Relaxed point defects in MgAl4As4S (R3m)

Each is one defect in a periodic cell, named by the atoms that it adds and removes. Nearby atoms may have rearranged, and its site needn't be the most stable one. Unless it was free, the lattice is the bulk crystal's, which may come from another functional.

Mg in place of one As atom (Al28As27Mg8S7, charge +2, atomic moments summing to 0.3 μB), loosely relaxed in r2SCAN:
70
Lattice="-8.0217 -6.947 0 2.0054 -10.4205 0 0 -2.3157 16.4354" pbc="T T T"
Mg -4.028 -13.882 0.084
Mg -2.01 -10.414 0.09
Mg 1.996 -10.404 0.088
Mg -4.021 -6.943 0.072
Mg 0 -6.931 0.099
Mg -2.035 -3.476 0.096
S -4.096 -11.524 0.822
S -6.027 -8.158 0.849
S 0.046 -4.579 0.844
S -2.006 -8.092 0.944
S -4.037 -4.633 0.95
S -6.025 -15.043 0.958
S -0.008 -11.575 0.955
Al -0.017 -11.57 3.248
Al -4.057 -11.548 3.15
Al -6.03 -8.129 3.166
Al -2.015 -8.086 3.24
Al -4.027 -4.625 3.24
Al 0.018 -4.601 3.162
Al -6.03 -15.048 3.251
As -6.023 -12.723 4.001
As -2.043 -12.718 3.988
As -4.021 -9.258 4.001
As -0.013 -9.256 4.043
As -6.023 -5.813 3.994
As -1.985 -5.761 3.992
As -0.003 -2.311 4.012
Al -4.015 -16.215 6.467
Al -6.026 -12.716 6.477
Al -2.026 -12.721 6.467
Al -4.028 -9.252 6.48
Al -0.019 -9.249 6.51
Al -2.004 -5.764 6.47
Al -0.007 -2.304 6.488
As -6.018 -17.352 7.301
As -4.02 -13.894 7.272
As -6.023 -10.415 7.31
As -2.023 -10.419 7.303
As -4.003 -6.935 7.277
As 0 -6.927 7.303
As -2.01 -3.456 7.297
Al -3.96 -13.898 9.724
Al -4.013 -6.936 9.738
Al -6.018 -17.395 9.754
Al -6.029 -10.38 9.766
Al -1.989 -10.402 9.759
Al -0.06 -6.932 9.756
Al -2.025 -3.438 9.764
As -1.986 -15.056 10.584
As -6.01 -15.015 10.596
As -4.013 -11.588 10.612
As 0.009 -11.559 10.614
As -6.004 -8.083 10.593
As -2.025 -8.107 10.592
As 0.002 -4.624 10.66
Mg -6.03 -12.74 12.282
Al -5.969 -15.504 13.03
Al -2.01 -15.05 13.045
Al -3.704 -11.556 13.119
Al 0.077 -11.557 13.085
Al -5.952 -8.175 13.051
Al -2.012 -8.11 13.05
Al -0.249 -4.547 13.223
As -3.935 -16.281 13.937
As -3.978 -9.302 13.929
As -1.849 -12.778 13.955
As -7.965 -9.201 13.95
As -0.023 -9.238 13.951
As -2.124 -5.855 13.962
Mg -6.059 -12.694 16.038

Mg in place of one As atom (Al28As27Mg8S7, charge +4, atomic moments summing to 0.3 μB), relaxed in r2SCAN:
70
Lattice="-8.0217 -6.947 0 2.0054 -10.4205 0 0 -2.3157 16.4354" pbc="T T T"
Mg -4.029 -13.934 0.096
Mg -1.997 -10.392 0.095
Mg 1.977 -10.423 0.101
Mg 0.017 -6.968 0.106
Mg -3.973 -6.935 0.094
Mg -2.04 -3.446 0.096
Mg -6.017 -10.42 0.645
S -3.974 -11.611 0.948
S -0.012 -11.571 0.946
S -6.008 -8.056 0.948
S -1.997 -8.098 0.948
S -4.016 -4.632 0.945
S -0.048 -4.646 0.95
S -6.021 -15.065 0.956
Al -0.002 -11.57 3.246
Al -2.01 -8.109 3.249
Al -4.016 -4.633 3.244
Al -6.031 -15.052 3.257
Al -3.988 -11.597 3.275
Al -6.016 -8.073 3.273
Al -0.033 -4.643 3.274
As -4.013 -16.192 4.032
As -6.018 -12.735 4.014
As -1.983 -12.749 4.032
As -4.012 -9.272 4.011
As -0.005 -9.266 4.029
As -2.02 -5.802 4.032
As 0.006 -2.315 4.007
Al -4.009 -16.211 6.487
Al -6.022 -12.733 6.478
Al -1.998 -12.742 6.487
Al -4.015 -9.257 6.475
Al -0.012 -9.268 6.482
Al -2.02 -5.791 6.487
Al -0.002 -2.308 6.47
As -6.018 -17.363 7.276
As -4.009 -13.893 7.266
As -6.015 -10.42 7.264
As -2.012 -10.432 7.283
As -4.012 -6.951 7.28
As 0 -6.949 7.264
As -1.989 -3.477 7.285
Al -6.026 -17.445 9.701
Al -3.933 -13.943 9.683
Al -1.937 -10.384 9.71
Al -6.017 -10.324 9.685
Al -0.083 -6.988 9.684
Al -4.012 -6.946 9.711
Al -2.072 -3.42 9.713
As -6.014 -15.052 10.53
As -4.011 -11.585 10.534
As 0.01 -4.631 10.536
As -1.976 -15.076 10.576
As 0.006 -11.574 10.617
As -6.006 -8.07 10.576
As -2.034 -8.114 10.58
Mg -6.013 -12.74 11.868
Al -6.029 -15.566 12.943
Al -3.549 -11.313 12.939
Al -0.468 -4.361 12.945
Al -2.035 -15.055 13.021
Al -5.993 -8.11 13.014
Al -2.015 -8.085 13.022
Al 0.022 -11.563 13.09
As -3.983 -16.227 13.936
As -1.96 -12.77 13.934
As -4.012 -9.214 13.935
As -0.054 -9.247 13.949
As -2.062 -5.822 13.936
As 0.049 -2.26 13.943

Mg in place of one As atom (Al28As27Mg8S7, charge -2, atomic moments summing to 0.4 μB), loosely relaxed in r2SCAN:
70
Lattice="-8.0217 -6.947 0 2.0054 -10.4205 0 0 -2.3157 16.4354" pbc="T T T"
Mg -6.019 -10.448 0.029
Mg -4.019 -6.957 0.034
Mg -2.06 -3.444 0.01
Mg -5.991 -17.237 0.051
S -3.939 -11.584 0.786
S -0.071 -4.638 0.79
S -6.017 -14.986 0.888
S 0.039 -11.551 0.919
S -6.023 -8.117 0.931
S -2.009 -8.114 0.917
S -4.034 -4.639 0.914
Al -4.035 -11.947 3.076
Al 0.022 -4.961 3.076
Al 0.021 -11.438 3.234
Al -1.955 -8.193 3.237
Al -6.021 -7.996 3.25
Al -4.088 -4.703 3.239
Al -6.019 -13.553 3.72
As -4.173 -16.096 3.945
As -4.019 -9.371 3.94
As -0.014 -2.383 3.94
As -1.892 -12.778 3.96
As 0.159 -9.115 3.951
As -2.074 -5.86 3.966
Mg -6.023 -10.926 4.637
Al -6.02 -13.053 6.337
Al -3.982 -16.278 6.362
Al -2.021 -12.811 6.424
Al -0.036 -9.322 6.375
Al -1.995 -5.87 6.43
Al -3.989 -9.322 6.456
Al -0.023 -2.339 6.451
As -6.011 -17.396 7.244
As -3.967 -14.006 7.31
As -6.019 -10.542 7.27
As -2.002 -10.508 7.27
As -0.036 -7.053 7.325
As -4.003 -7.019 7.27
As -1.999 -3.546 7.251
Al -6.015 -17.415 9.71
Al -3.994 -13.96 9.749
Al -2.004 -10.476 9.739
Al -4.009 -7.006 9.735
Al -2.001 -3.529 9.723
Al -6.019 -10.48 9.761
Al -0.016 -7.014 9.765
As 0.015 -11.635 10.541
As -6.014 -8.161 10.55
As -6.007 -15.108 10.557
As -1.982 -15.113 10.56
As -4.003 -11.639 10.561
As -2.015 -8.17 10.579
As 0.002 -4.691 10.566
Al -6.019 -15.097 13.037
Al -1.998 -15.088 13.031
Al -4.014 -11.615 13.048
Al 0.014 -11.612 13.024
Al -6.025 -8.145 13.038
Al -2.022 -8.146 13.054
Al 0.002 -4.663 13.057
As -3.994 -16.249 13.827
As -1.986 -12.768 13.836
As -0.008 -9.304 13.836
As -6.01 -12.781 13.87
As -4.018 -9.305 13.881
As -2.004 -5.823 13.862
As 0.005 -2.355 13.877
Mg -4.081 -16.255 16.409
Mg -1.95 -12.719 16.416
Mg 0.058 -9.313 16.42

Al in place of one S atom (Al29As28Mg7S6, charge +1), loosely relaxed in r2SCAN:
70
Lattice="-8.0217 -6.947 0 2.0054 -10.4205 0 0 -2.3157 16.4354" pbc="T T T"
Mg 0.131 -7.065 0.197
S -3.869 -11.779 0.911
S 0.171 -11.549 0.901
S -5.824 -8.338 0.894
S -3.691 -4.683 0.914
S -1.95 -8.183 0.961
S 0.145 -4.697 0.963
Al -5.193 -15.484 1.202
Al -4.021 -11.604 3.209
Al -0.006 -11.557 3.201
Al -6.052 -8.13 3.165
Al -2.101 -8.109 3.246
Al -4 -4.601 3.184
Al -0.034 -4.578 3.245
Al -6.446 -14.839 3.276
As -4.15 -16.132 3.732
As -2.008 -12.724 4.011
As -4.079 -9.281 4.021
As -2.03 -5.784 4.023
As -0.031 -2.273 4.022
As -6.06 -12.62 4.114
As -0.168 -9.299 4.12
Al -4.123 -16.148 6.399
Al -2.051 -12.702 6.498
Al -4.079 -9.245 6.497
Al -2.063 -5.753 6.493
Al -0.051 -2.28 6.501
Al -6.086 -12.685 6.565
Al -0.097 -9.246 6.569
As -4.095 -6.903 7.214
As -6.072 -17.331 7.277
As -4.063 -13.868 7.27
As -6.074 -10.378 7.324
As -2.089 -10.405 7.334
As -0.07 -6.922 7.306
As -2.047 -3.437 7.285
Al -4.059 -6.911 9.727
Al -6.06 -17.329 9.768
Al -4.068 -13.878 9.765
Al -6.062 -10.396 9.784
Al -2.075 -10.396 9.801
Al -0.067 -6.93 9.771
Al -2.043 -3.421 9.757
As -2.03 -15.017 10.518
As -6.045 -8.075 10.525
As -0.05 -4.614 10.544
As -6.077 -15.024 10.574
As -4.064 -11.572 10.588
As -0.047 -11.533 10.575
As -2.057 -8.08 10.599
Al -6.11 -15.006 13.049
Al -2.035 -14.996 12.975
Al -6.028 -8.071 12.977
Al -0.064 -4.608 12.997
Al -4.077 -11.557 13.058
Al -0.083 -11.515 13.052
Al -2.047 -8.076 13.101
As -4.053 -16.164 13.709
As -0.038 -2.265 13.716
As -6.087 -12.699 13.876
As -2.058 -12.715 13.867
As -4.062 -9.238 13.87
As -2.054 -5.74 13.874
As -0.023 -9.245 13.99
Mg -3.378 -16.207 16.099
Mg -7.748 -9.795 16.109
Mg -5.84 -12.963 16.404
Mg -1.899 -12.774 16.426
Mg -3.914 -9.311 16.418
Mg -1.762 -5.802 16.42

Al in place of one S atom (Al29As28Mg7S6, charge +3), relaxed in r2SCAN:
70
Lattice="-8.0217 -6.947 0 2.0054 -10.4205 0 0 -2.3157 16.4354" pbc="T T T"
Mg -3.982 -6.953 0.048
Mg -3.919 -13.853 0.06
Mg -6.008 -10.413 0.051
Mg -1.995 -10.435 0.055
Mg -8.005 -7.023 0.074
Mg -0.024 -6.934 0.109
Mg -1.982 -3.488 0.072
S -4.014 -11.587 0.945
S 0.019 -11.578 0.949
S -5.998 -8.093 0.949
S -4.005 -4.641 0.947
S -1.982 -8.126 0.954
S 0.03 -4.643 0.958
Al -3.975 -11.577 3.246
Al -6.019 -8.143 3.248
Al -3.992 -4.615 3.249
Al 0.017 -11.612 3.25
Al -2.025 -8.093 3.252
Al -0.021 -4.634 3.257
Al -6.01 -15.062 3.665
As -6.002 -12.701 4.031
As -1.99 -12.741 4.044
As -4.003 -9.274 4.035
As -0.033 -9.297 4.035
As -5.966 -5.827 4.034
As -2.005 -5.795 4.042
As 0.01 -2.332 4.051
Al -4.005 -16.219 6.55
Al -6.018 -12.732 6.544
Al -2.006 -12.741 6.524
Al -4.015 -9.268 6.515
Al -0.014 -9.268 6.547
Al -2.008 -5.785 6.519
Al -0.009 -2.323 6.531
As -6.018 -17.373 7.307
As -4.007 -13.9 7.308
As -6.015 -10.42 7.31
As -2.015 -10.43 7.312
As -3.994 -6.959 7.31
As 0 -6.947 7.307
As -2.009 -3.481 7.318
Al -6.026 -17.364 9.771
Al -4.016 -13.879 9.772
Al -6.019 -10.429 9.772
Al -2.025 -10.419 9.774
Al -4.007 -6.948 9.773
Al -0.012 -6.93 9.772
Al -2.027 -3.478 9.778
As -6.021 -15.046 10.549
As -6.014 -8.108 10.546
As -2.021 -15.061 10.591
As -4.015 -11.576 10.585
As -0.007 -11.579 10.555
As -1.996 -8.107 10.59
As -0.009 -4.617 10.59
Al -1.93 -14.988 13.026
Al -6.038 -14.947 12.973
Al -4.024 -11.572 13.033
Al -0.098 -11.611 12.978
Al -5.94 -8.151 12.965
Al -2.111 -8.044 13.027
Al -0.014 -4.728 13.027
As -4.033 -16.221 13.866
As -6.014 -12.706 13.919
As -2.039 -12.732 13.924
As -4.001 -9.28 13.915
As 0.006 -9.262 13.885
As -2.015 -5.784 13.938
As 0.003 -2.291 13.869
Al -6.021 -17.364 14.868

Al in place of one S atom (Al29As28Mg7S6, charge -1), loosely relaxed in r2SCAN:
70
Lattice="-8.0217 -6.947 0 2.0054 -10.4205 0 0 -2.3157 16.4354" pbc="T T T"
Mg -5.983 -10.382 0.008
Mg -5.944 -16.958 0.333
S -3.882 -11.401 0.868
S -6.042 -8.06 0.944
S -2.168 -7.993 0.933
S -3.873 -4.561 0.898
S -0.097 -4.327 0.878
S 0.012 -11.373 0.952
Al -6.096 -14.221 1.108
Al -6.07 -15.567 3.147
Al -3.997 -11.648 3.129
Al -0.008 -4.679 3.127
Al -0.037 -11.628 3.226
Al -5.986 -8.182 3.225
Al -2.023 -8.147 3.206
Al -4.019 -4.689 3.178
As -6.012 -12.946 3.707
As -2.02 -12.821 3.997
As -3.997 -9.363 4.019
As -1.995 -5.836 4
As 0.002 -2.369 4.002
As -5.944 -5.911 4.085
As -0.113 -9.385 4.151
Al -6.01 -12.847 6.306
Al -3.983 -16.283 6.52
Al -2.008 -12.79 6.473
Al -4.01 -9.332 6.484
Al -1.999 -5.833 6.472
Al 0.005 -2.357 6.463
Al -0.036 -9.33 6.574
As -6.018 -10.525 7.22
As -6.006 -17.42 7.313
As -4.017 -13.946 7.255
As -3.982 -7.018 7.307
As 0.022 -6.981 7.276
As -1.992 -3.513 7.278
As -2.024 -10.5 7.352
Al -4.024 -13.888 9.742
Al -6.017 -10.446 9.726
Al -6.01 -17.373 9.782
Al -2.006 -10.437 9.813
Al -4.005 -6.956 9.771
Al 0.017 -6.922 9.771
Al -1.987 -3.463 9.752
As -1.992 -15.038 10.511
As -6.009 -15.049 10.578
As -4.015 -11.586 10.583
As 0.022 -11.584 10.606
As -6.008 -8.129 10.563
As -1.99 -8.096 10.558
As 0.012 -4.607 10.608
Al -1.993 -14.983 12.982
Al -2.006 -8.04 13.029
Al -6.018 -15.004 13.073
Al -4.015 -11.533 13.064
Al 0.027 -11.524 13.098
Al -6.027 -8.062 13.061
Al 0.016 -4.522 13.123
As -3.961 -16.146 13.785
As -1.989 -12.688 13.844
As -2.003 -5.714 13.831
As -6.007 -12.689 13.881
As -4.001 -9.21 13.854
As -0.023 -9.197 13.852
As 0.021 -2.209 14.051
Mg -3.813 -16.084 16.355
Mg -1.938 -12.543 16.405
Mg -4.124 -9.166 16.422
Mg -0.325 -8.96 16.412
Mg -2.026 -5.511 16.389

Al in place of one S atom (Al29As28Mg7S6, charge -3), loosely relaxed in r2SCAN:
70
Lattice="-8.0217 -6.947 0 2.0054 -10.4205 0 0 -2.3157 16.4354" pbc="T T T"
Mg -5.933 -10.701 0.046
Mg -1.798 -10.191 0.047
Mg -4.291 -6.861 0.044
Mg -3.845 -13.76 0.072
Mg -7.98 -7.107 0.066
Mg -0.174 -6.86 0.052
Al -6.008 -15.022 0.4
S -0.035 -11.651 0.957
S -3.773 -11.432 0.968
S -6.014 -8.36 0.958
S -2.219 -7.949 0.964
S -3.889 -4.609 0.966
S -0.057 -4.53 0.972
Al -6.006 -15.029 2.793
Al -4.009 -11.556 3.233
Al -0.02 -11.519 3.235
Al -6.018 -8.078 3.221
Al -2.008 -8.082 3.231
Al -4.022 -4.637 3.241
Al 0.038 -4.606 3.248
As -4.035 -16.182 4
As -5.993 -12.75 4.005
As -1.999 -12.735 4.039
As -4.009 -9.241 4.047
As 0.024 -9.208 3.999
As -1.979 -5.76 4.037
As -0.01 -2.277 4.031
Al -4.003 -16.194 6.434
Al -6.019 -12.682 6.438
Al -0.039 -9.255 6.432
Al -2.016 -12.716 6.493
Al -4.015 -9.238 6.497
Al -1.998 -5.769 6.488
Al 0.004 -2.276 6.483
As -6.022 -17.329 7.281
As -4.024 -13.875 7.285
As -6.014 -10.385 7.328
As -2.019 -10.412 7.333
As -4.007 -6.921 7.306
As 0.016 -6.941 7.27
As -1.992 -3.446 7.294
Al -0.002 -6.95 9.734
Al -6.024 -17.334 9.757
Al -4.026 -13.869 9.759
Al -6.019 -10.389 9.792
Al -2.018 -10.407 9.794
Al -4.043 -6.906 9.76
Al -1.988 -3.432 9.758
As -1.986 -15 10.541
As -2.035 -8.071 10.535
As 0.006 -4.645 10.546
As -6.016 -15.032 10.594
As -4.018 -11.568 10.613
As 0.009 -11.549 10.596
As -6.029 -8.074 10.597
Al -1.999 -15.002 13.02
Al -2.045 -8.08 13.011
Al 0.005 -4.63 13.025
Al -6.02 -15.054 13.103
Al -4.019 -11.558 13.112
Al 0.012 -11.537 13.102
Al -6.048 -8.07 13.102
As -3.947 -16.156 13.843
As -0.069 -9.2 13.835
As -2.008 -5.77 13.835
As -0.003 -2.363 13.845
As -6.016 -12.74 13.899
As -1.987 -12.703 13.898
As -4.031 -9.233 13.892
Mg -1.994 -5.767 16.415

Al in place of one S atom (Al29As28Mg7S6, charge +2, atomic moments summing to 0.4 μB), loosely relaxed in r2SCAN:
70
Lattice="-8.0217 -6.947 0 2.0054 -10.4205 0 0 -2.3157 16.4354" pbc="T T T"
Mg -2.017 -10.468 0.08
Mg -6.043 -10.389 0.076
Mg -3.957 -6.945 0.082
Mg -1.992 -3.477 0.083
Mg -6.002 -17.218 0.246
Mg -4.116 -13.96 0.216
Mg 0.158 -7.046 0.284
S -4.057 -11.608 0.948
S -4.032 -4.622 0.95
S 0.033 -11.557 0.955
S -6.01 -8.058 0.952
S -1.957 -8.144 0.958
S 0.015 -4.667 0.956
Al -6.043 -15.055 3.108
Al -4.031 -11.583 3.258
Al -0.011 -11.579 3.265
Al -6.017 -8.098 3.261
Al -2.01 -8.124 3.265
Al -4.015 -4.639 3.261
Al -0.002 -4.628 3.265
As -4.026 -16.203 4.012
As -6.022 -12.757 4.02
As -2.011 -12.742 4.032
As -4.016 -9.272 4.035
As 0.006 -9.268 4.034
As -2.004 -5.802 4.033
As 0.001 -2.316 4.038
Al -4.032 -16.201 6.501
Al -6.023 -12.752 6.502
Al -2.012 -12.733 6.508
Al -4.017 -9.267 6.509
Al 0.006 -9.256 6.513
Al -2.014 -5.789 6.507
Al -0.005 -2.319 6.513
As -6.015 -17.373 7.315
As -4.01 -13.896 7.307
As -6.016 -10.433 7.297
As -2 -10.419 7.301
As -4.017 -6.949 7.293
As -0.004 -6.946 7.312
As -2.01 -3.476 7.307
Al -6.017 -17.368 9.773
Al -4.012 -13.884 9.766
Al -6.009 -10.431 9.758
Al -2.014 -10.423 9.762
Al -4.007 -6.95 9.757
Al -0.004 -6.936 9.769
Al -2.017 -3.478 9.767
As -6.014 -15.051 10.571
As -2.011 -15.063 10.584
As -4.005 -11.58 10.584
As 0.002 -11.582 10.573
As -6.006 -8.113 10.565
As -1.992 -8.111 10.584
As 0.002 -4.619 10.586
Al -6.023 -14.952 13.004
Al -1.916 -14.997 13.02
Al -4.008 -11.577 13.036
Al -0.086 -11.617 13.006
Al -5.923 -8.16 12.995
Al -2.097 -8.048 13.025
Al 0.004 -4.727 13.024
As -3.99 -16.214 13.921
As -6 -12.703 13.93
As -2.031 -12.744 13.933
As -3.977 -9.29 13.934
As -1.997 -5.785 13.934
As 0.014 -2.322 13.937
As -0.004 -9.259 13.958
Al -5.999 -17.366 14.729

Al in place of one S atom (Al29As28Mg7S6, charge -2, atomic moments summing to 0.3 μB), loosely relaxed in r2SCAN:
70
Lattice="-8.0217 -6.947 0 2.0054 -10.4205 0 0 -2.3157 16.4354" pbc="T T T"
Mg -5.933 -10.625 0.032
Mg -1.89 -10.254 0.027
Mg -4.152 -6.876 0.038
Mg -7.864 -7.061 0.068
Mg -0.089 -6.756 0.053
Al -5.914 -14.95 0.593
S -3.824 -11.495 0.947
S 0.01 -11.546 0.937
S -2.095 -7.982 0.945
S -3.895 -4.585 0.939
S -5.931 -8.312 0.962
S -0.051 -4.458 0.969
Al -6.151 -15.122 3.002
Al -4.03 -11.588 3.225
Al -0.032 -11.55 3.223
Al -6.024 -8.088 3.23
Al -2.035 -8.088 3.227
Al -4.05 -4.634 3.223
Al 0.013 -4.611 3.245
As -4.053 -16.192 4.011
As -6.023 -12.772 4.007
As -2.014 -12.744 4.03
As -4.025 -9.267 4.036
As -2.011 -5.767 4.027
As -0.018 -2.288 4.03
As -0.071 -9.272 4.075
Al -6.026 -12.698 6.448
Al -4.009 -16.199 6.452
Al -2.024 -12.724 6.493
Al -4.022 -9.253 6.494
Al -0.044 -9.262 6.504
Al -2.016 -5.774 6.486
Al -0.006 -2.282 6.486
As -6.021 -17.34 7.297
As -4.029 -13.882 7.285
As -6.025 -10.396 7.316
As -2.032 -10.424 7.341
As -4.013 -6.938 7.303
As -0.001 -6.934 7.28
As -2.001 -3.452 7.287
Al -0.012 -6.939 9.746
Al -1.987 -3.436 9.75
Al -6.024 -17.341 9.769
Al -4.028 -13.871 9.756
Al -6.023 -10.399 9.779
Al -2.022 -10.409 9.802
Al -4.033 -6.919 9.761
As -1.984 -15.007 10.519
As -6.025 -15.03 10.576
As -4.022 -11.57 10.604
As 0.005 -11.555 10.593
As -6.024 -8.086 10.581
As -2.028 -8.078 10.556
As 0.004 -4.634 10.559
Al -1.983 -14.994 12.985
Al -2.036 -8.081 13.032
Al -0.001 -4.616 13.039
Al -6.035 -15.038 13.07
Al -4.025 -11.558 13.094
Al 0.005 -11.54 13.088
Al -6.042 -8.085 13.075
As -3.953 -16.153 13.736
As -2.011 -5.762 13.842
As -6.021 -12.733 13.89
As -1.996 -12.707 13.881
As -4.027 -9.237 13.887
As -0.049 -9.215 13.853
As -0.008 -2.336 13.865
Mg -3.774 -16.072 16.3
Mg -1.989 -5.694 16.422

One interstitial Mg atom (Al64As64Mg17S16, charge +2), relaxed in r2SCAN:
161
Lattice="-16.0435 0 0 -8.0217 -13.894 0 -8.0217 4.6313 16.4354" pbc="T T T"
Mg -16.052 -13.878 0.012
Mg -12.023 -13.878 0.012
Mg -20.046 -6.96 0.013
Mg -8.028 -6.96 0.012
Mg -18.031 -3.472 0.011
Mg -10.043 -3.471 0.011
Mg -6.016 -3.472 0.09
S -20.052 -11.576 0.906
S -16.04 -11.568 0.911
S -12.034 -11.568 0.911
S -8.022 -11.577 0.907
S -18.039 -8.105 0.911
S -14.037 -8.103 0.915
S -10.035 -8.106 0.91
S -6.015 -8.106 0.906
S -16.037 -4.636 0.91
S -12.038 -4.637 0.91
S -8.029 -4.635 0.905
S -4.003 -4.634 0.904
S -14.037 -1.159 0.906
S -10.029 -1.155 0.906
S -2.003 -1.156 0.906
S -6.016 -1.148 0.905
Al -24.066 -11.576 3.195
Al -20.052 -11.576 3.195
Al -16.041 -11.573 3.201
Al -12.034 -11.573 3.2
Al -22.059 -8.103 3.197
Al -18.043 -8.104 3.2
Al -14.038 -8.103 3.206
Al -10.032 -8.104 3.199
Al -20.05 -4.632 3.205
Al -16.04 -4.634 3.2
Al -12.035 -4.634 3.2
Al -8.024 -4.632 3.206
Al -18.049 -1.157 3.197
Al -14.038 -1.159 3.195
Al -10.026 -1.157 3.197
Al -6.016 -1.152 3.206
As -22.059 -12.735 3.994
As -18.047 -12.734 3.989
As -14.037 -12.731 3.996
As -10.028 -12.734 3.99
As -20.052 -9.26 3.989
As -16.042 -9.26 4.001
As -12.033 -9.26 4.001
As -8.023 -9.26 3.989
As -18.046 -5.789 3.996
As -14.038 -5.788 4
As -10.029 -5.789 3.995
As -6.015 -5.787 3.991
As -16.043 -2.315 3.99
As -12.032 -2.316 3.99
As -8.02 -2.314 3.992
As -4.011 -2.314 3.992
Al -16.03 -9.253 6.472
Al -12.046 -9.253 6.472
Al -24.078 -9.244 6.457
Al -20.04 -9.244 6.458
Al -22.059 -5.782 6.469
Al -18.047 -5.788 6.471
Al -14.038 -5.803 6.472
Al -10.028 -5.789 6.47
Al -20.058 -2.316 6.469
Al -16.049 -2.333 6.459
Al -12.025 -2.334 6.458
Al -8.016 -2.317 6.469
Al -18.069 1.164 6.459
Al -14.037 1.16 6.461
Al -10.005 1.163 6.458
Al -6.015 1.161 6.471
As -22.059 -10.407 7.233
As -16.051 -0.002 7.233
As -12.023 -0.003 7.233
As -26.075 -10.414 7.266
As -18.044 -10.415 7.266
As -14.038 -10.422 7.287
As -24.064 -6.94 7.274
As -20.054 -6.939 7.274
As -16.047 -6.943 7.286
As -12.029 -6.943 7.285
As -22.059 -3.471 7.278
As -18.052 -3.472 7.274
As -14.037 -3.478 7.266
As -10.022 -3.473 7.274
As -20.057 0 7.274
As -8.017 -0.001 7.274
Al -26.158 -10.367 9.719
Al -17.961 -10.369 9.719
Al -22.059 -10.319 9.67
Al -24.072 -6.93 9.743
Al -20.045 -6.931 9.744
Al -14.035 -3.574 9.719
Al -18.052 -3.484 9.744
Al -10.018 -3.487 9.744
Al -20.065 0.002 9.745
Al -16.124 -0.045 9.671
Al -11.946 -0.049 9.671
Al -8.004 0 9.745
Al -14.038 -10.414 9.757
Al -12.038 -6.95 9.756
Al -16.037 -6.949 9.757
Al -22.056 -3.471 9.752
As -14.035 -1.207 10.542
As -16.084 2.345 10.541
As -11.99 2.341 10.541
As -26.066 -8.092 10.571
As -22.059 -8.072 10.564
As -18.052 -8.094 10.571
As -14.037 -8.104 10.568
As -24.061 -4.627 10.56
As -20.052 -4.627 10.56
As -16.05 -4.631 10.571
As -12.021 -4.633 10.571
As -22.055 -1.157 10.56
As -18.068 -1.169 10.565
As -10 -1.171 10.565
As -20.059 2.311 10.571
As -8.015 2.309 10.571
Mg -14.036 1.159 11.425
Al -26.088 -8.089 13.05
Al -22.056 -8.087 13.043
Al -18.027 -8.089 13.049
Al -14.037 -8.103 13.044
Al -16.041 -4.652 13.049
Al -12.029 -4.654 13.05
Al -24.061 -4.628 13.039
Al -20.05 -4.626 13.038
Al -22.055 -1.154 13.039
Al -18.053 -1.16 13.043
Al -10.011 -1.163 13.044
Al -20.07 2.33 13.049
Al -7.999 2.329 13.049
Al -14.032 -1.277 13.128
Al -16.144 2.382 13.127
Al -11.926 2.379 13.127
As -28.076 -9.257 13.861
As -16.039 -9.258 13.861
As -24.066 -9.22 13.878
As -20.047 -9.223 13.878
As -26.062 -5.782 13.863
As -22.055 -5.781 13.858
As -18.05 -5.782 13.862
As -14.035 -5.79 13.861
As -24.057 -2.313 13.858
As -20.05 -2.311 13.857
As -16.066 -2.335 13.877
As -11.998 -2.336 13.878
As -18.077 1.149 13.877
As -9.991 1.145 13.877
As -22.055 1.157 13.861
As -14.035 1.16 13.92
Mg -28.08 -9.259 16.423
Mg -16.038 -9.259 16.423
Mg -26.069 -5.787 16.426
Mg -22.059 -5.78 16.424
Mg -18.048 -5.788 16.425
Mg -14.037 -5.793 16.423
Mg -24.058 -2.318 16.424
Mg -20.059 -2.318 16.423
Mg -22.059 1.158 16.424
